Relaxed structures from a DFT study of C on O's site in La2O3 (P-3m1)

They can include metastable forms and reference structures, such as a clean host or a free molecule. Learned potentials proposed many of the starting structures, and made any amorphous part.

A periodic cell (CLa48O71, charge -1, net moment 1 μB), relaxed in r2SCAN:
120
Lattice="0 13.632 0 11.8057 -6.816 0 0 -6.816 -12.2535" pbc="T T T"
O 9.844 -7.95 -11.37
O 5.907 -7.949 -11.353
O 0 -4.527 -11.425
O 3.947 -4.532 -11.361
O 7.869 -4.542 -11.359
O 9.818 -1.154 -11.424
O 1.962 -1.135 -11.37
O 5.899 -1.133 -11.353
O 0 2.244 -11.38
O 3.937 2.274 -11.359
O 7.858 2.285 -11.362
O 1.987 5.662 -11.423
La 7.878 -9.086 -10.695
La 1.962 -5.688 -10.712
La 5.899 -5.675 -10.694
La 9.84 -5.679 -10.7
La 0 -2.282 -10.711
La 3.928 -2.27 -10.695
La 7.873 -2.268 -10.707
La 1.966 1.136 -10.7
La 5.907 1.141 -10.694
La 9.843 1.128 -10.712
La 0 4.541 -10.718
La 3.932 4.548 -10.706
O 9.834 -10.193 -9.19
O 3.955 -6.816 -9.19
O 7.884 -6.816 -9.19
O 1.971 -3.377 -9.189
O 5.903 -3.408 -9.19
O 9.834 -3.439 -9.191
O 0 0 -9.19
O 3.922 0 -9.19
O 7.851 0 -9.19
O 1.972 3.377 -9.19
O 5.903 3.408 -9.19
C 0 6.816 -9.19
La 9.84 -7.952 -7.68
La 3.933 -4.548 -7.673
La 7.878 -4.546 -7.685
La 1.966 -1.136 -7.68
La 5.907 -1.14 -7.686
La 9.844 -1.128 -7.668
La 0 2.282 -7.669
La 3.928 2.27 -7.685
La 7.873 2.268 -7.674
La 1.962 5.688 -7.667
La 5.899 5.676 -7.686
La 0 9.092 -7.662
O 5.907 -5.683 -7.027
O 9.844 -5.681 -7.01
O 3.937 -2.274 -7.021
O 7.858 -2.284 -7.019
O 0 -2.244 -7
O 1.961 1.135 -7.01
O 5.899 1.133 -7.027
O 9.819 1.155 -6.957
O 0 4.527 -6.955
O 3.948 4.531 -7.018
O 7.869 4.542 -7.021
O 1.987 7.97 -6.956
O 9.828 -7.954 -5.222
O 3.958 -4.539 -5.222
O 7.876 -4.549 -5.234
O 1.978 -1.138 -5.222
O 5.908 -1.137 -5.239
O 9.834 -1.13 -5.183
O 0 2.265 -5.206
O 3.93 2.267 -5.234
O 7.848 2.277 -5.222
O 1.972 5.685 -5.182
O 5.898 5.679 -5.239
O 0 9.099 -5.174
La 5.913 -5.687 -4.572
La 9.839 -5.683 -4.563
La 0 -2.257 -4.56
La 3.945 -2.273 -4.57
La 7.871 -2.278 -4.57
La 1.967 1.132 -4.563
La 5.893 1.129 -4.572
La 9.827 1.149 -4.554
La 0 4.547 -4.554
La 3.935 4.537 -4.57
La 7.861 4.543 -4.57
La 1.978 7.965 -4.554
O 5.923 -3.408 -3.063
O 9.819 -3.408 -3.064
O 0 -0.008 -3.094
O 3.962 -0.005 -3.076
O 7.843 0.005 -3.051
O 1.987 3.408 -3.063
O 5.883 3.408 -3.063
O 9.799 3.408 -3.063
O 3.962 6.821 -3.051
O 7.843 6.811 -3.076
O 2.007 10.224 -3.063
O 0 6.825 -3.032
La 7.87 -4.537 -1.557
La 1.978 -1.148 -1.572
La 5.913 -1.129 -1.554
La 9.839 -1.132 -1.563
La 0 2.27 -1.573
La 3.935 2.279 -1.557
La 7.861 2.273 -1.557
La 1.967 5.684 -1.563
La 5.893 5.687 -1.554
La 9.827 5.668 -1.572
La 0 9.074 -1.566
La 3.945 9.089 -1.557
O 0 11.349 -0.952
O 9.833 -5.685 -0.944
O 3.958 -2.277 -0.905
O 7.876 -2.267 -0.892
O 1.972 1.13 -0.944
O 5.898 1.138 -0.887
O 9.828 1.139 -0.905
O 3.93 4.549 -0.892
O 7.848 4.539 -0.905
O 0 4.551 -0.92
O 1.977 7.954 -0.905
O 5.908 7.954 -0.887

A periodic cell (CLa48O71, charge -2), relaxed in r2SCAN:
120
Lattice="0 13.632 0 11.8057 -6.816 0 0 -6.816 -12.2535" pbc="T T T"
O 5.915 -7.953 -11.361
O 9.848 -7.94 -11.377
O 0 -4.488 -11.448
O 3.952 -4.526 -11.371
O 7.859 -4.543 -11.365
O 9.786 -1.173 -11.443
O 1.958 -1.124 -11.377
O 5.891 -1.137 -11.361
O 0 2.241 -11.385
O 3.947 2.273 -11.365
O 7.855 2.29 -11.371
O 2.02 5.643 -11.443
La 7.889 -9.091 -10.697
La 1.913 -5.716 -10.704
La 5.886 -5.679 -10.696
La 9.841 -5.665 -10.7
La 0 -2.27 -10.711
La 3.917 -2.275 -10.697
La 7.862 -2.272 -10.706
La 5.92 1.137 -10.696
La 9.893 1.1 -10.704
La 1.965 1.151 -10.7
La 3.944 4.544 -10.706
La 0 4.599 -10.703
O 9.822 -10.172 -9.191
O 3.981 -6.815 -9.19
O 7.885 -6.815 -9.19
O 9.822 -3.459 -9.189
O 1.984 -3.356 -9.191
O 5.903 -3.407 -9.19
O 0 0.001 -9.19
O 3.921 0.001 -9.19
O 7.825 0.001 -9.19
O 1.984 3.357 -9.189
O 5.903 3.409 -9.19
C 0 6.817 -9.19
La 9.841 -7.965 -7.68
La 3.944 -4.543 -7.673
La 7.889 -4.539 -7.683
La 1.965 -1.149 -7.68
La 5.92 -1.136 -7.684
La 9.893 -1.099 -7.676
La 0 2.272 -7.669
La 3.917 2.277 -7.683
La 7.862 2.273 -7.673
La 1.913 5.717 -7.676
La 5.886 5.68 -7.684
La 0 9.034 -7.677
O 5.915 -5.678 -7.019
O 9.848 -5.691 -7.003
O 3.947 -2.272 -7.014
O 7.855 -2.288 -7.009
O 0 -2.239 -6.995
O 1.959 1.125 -7.003
O 5.891 1.138 -7.019
O 3.952 4.528 -7.009
O 7.859 4.544 -7.014
O 9.786 1.174 -6.937
O 0 4.49 -6.931
O 2.02 7.99 -6.937
O 9.822 -7.964 -5.22
O 3.974 -4.531 -5.208
O 7.887 -4.55 -5.229
O 1.984 -1.148 -5.22
O 5.915 -1.131 -5.231
O 9.847 -1.12 -5.164
O 0 2.252 -5.194
O 3.92 2.266 -5.229
O 7.832 2.285 -5.208
O 1.959 5.696 -5.164
O 5.891 5.685 -5.231
O 0 9.086 -5.165
La 5.923 -5.682 -4.568
La 9.844 -5.695 -4.558
La 0 -2.264 -4.571
La 3.954 -2.27 -4.568
La 7.882 -2.277 -4.578
La 1.962 1.121 -4.558
La 5.883 1.134 -4.568
La 3.924 4.539 -4.578
La 7.852 4.546 -4.568
La 9.821 1.158 -4.549
La 0 4.537 -4.548
La 1.985 7.974 -4.549
O 5.939 -3.407 -3.063
O 9.823 -3.407 -3.063
O 0 -0.021 -3.12
O 3.963 -0.009 -3.082
O 1.983 3.409 -3.063
O 5.867 3.409 -3.063
O 9.794 3.409 -3.063
O 7.844 6.807 -3.082
O 2.013 10.225 -3.063
O 7.844 0.01 -3.045
O 0 6.838 -3.007
O 3.963 6.826 -3.045
La 1.985 -1.157 -1.578
La 5.923 -1.133 -1.558
La 9.844 -1.119 -1.568
La 0 2.28 -1.578
La 7.852 2.271 -1.558
La 1.962 5.697 -1.568
La 5.883 5.683 -1.558
La 9.821 5.659 -1.578
La 0 9.081 -1.555
La 3.954 9.087 -1.558
La 7.882 -4.537 -1.548
La 3.924 2.279 -1.548
O 9.847 -5.695 -0.962
O 1.959 1.121 -0.962
O 0 11.363 -0.962
O 3.974 -2.283 -0.918
O 7.887 -2.265 -0.897
O 5.891 1.133 -0.895
O 9.822 1.15 -0.907
O 7.832 4.533 -0.918
O 0 4.566 -0.932
O 3.92 4.551 -0.897
O 5.915 7.949 -0.895
O 1.984 7.966 -0.907
